Relaxed point defects in Ru4Al3Ge (Pmmm)

Each is one defect in a periodic cell, named by the atoms that it adds and removes. Nearby atoms may have rearranged, and its site needn't be the most stable one. Unless it was free, the lattice is the bulk crystal's, which may come from another functional.

One interstitial H atom (Al18Ge6HRu24), relaxed in r2SCAN with the lattice free:
49
Lattice="0 -8.4438 0.0028 -8.9823 -8.4438 0.0028 0 -12.6629 -8.4377" pbc="T T T"
Ru -8.979 -25.345 -8.432
H -8.979 -28.042 -7.792
Al -7.464 -21.126 -6.363
Al -4.488 -21.11 -6.377
Al -7.474 -16.884 -6.381
Al -4.488 -16.894 -6.376
Al -1.502 -16.884 -6.381
Al -1.512 -12.682 -6.366
Ru -8.979 -23.223 -6.275
Ru -5.983 -23.225 -6.276
Ru -5.987 -19.001 -6.277
Ru -2.99 -19.001 -6.277
Ru -2.993 -14.781 -6.279
Ru -8.979 -18.984 -6.235
Ru -8.979 -21.115 -4.214
Ge -7.47 -19.004 -4.199
Ru -8.979 -16.899 -4.226
Ru -5.984 -16.891 -4.221
Ru -2.993 -16.891 -4.221
Ge -7.487 -14.782 -4.22
Ge -4.488 -14.779 -4.236
Ge -1.489 -14.782 -4.22
Ru -5.984 -12.666 -4.22
Ru -2.992 -12.666 -4.22
Ge -4.488 -10.557 -4.22
Ge -1.506 -10.56 -4.201
Ru -8.979 -14.783 -2.155
Ru -5.975 -14.776 -2.18
Ru -5.982 -10.556 -2.16
Ru -2.994 -10.556 -2.16
Ru -3.001 -6.332 -2.183
Ru -8.979 -18.993 -2.145
Al -7.475 -16.887 -2.069
Al -7.484 -12.666 -2.061
Al -4.488 -12.663 -2.068
Al -1.492 -12.666 -2.061
Al -4.488 -8.446 -2.064
Al -1.501 -8.444 -2.072
Al -7.375 -14.746 -0.045
Ru -5.972 -12.653 -0.003
Al -7.474 -10.571 0.002
Al -4.488 -10.546 0.003
Ru -8.979 -8.477 -0.013
Ru -5.985 -8.449 -0.002
Ru -2.991 -8.449 -0.002
Al -4.488 -6.336 -0.005
Al -1.601 -6.302 -0.047
Ru -3.004 -4.209 -0.006
Al -1.502 -2.127 -0.001
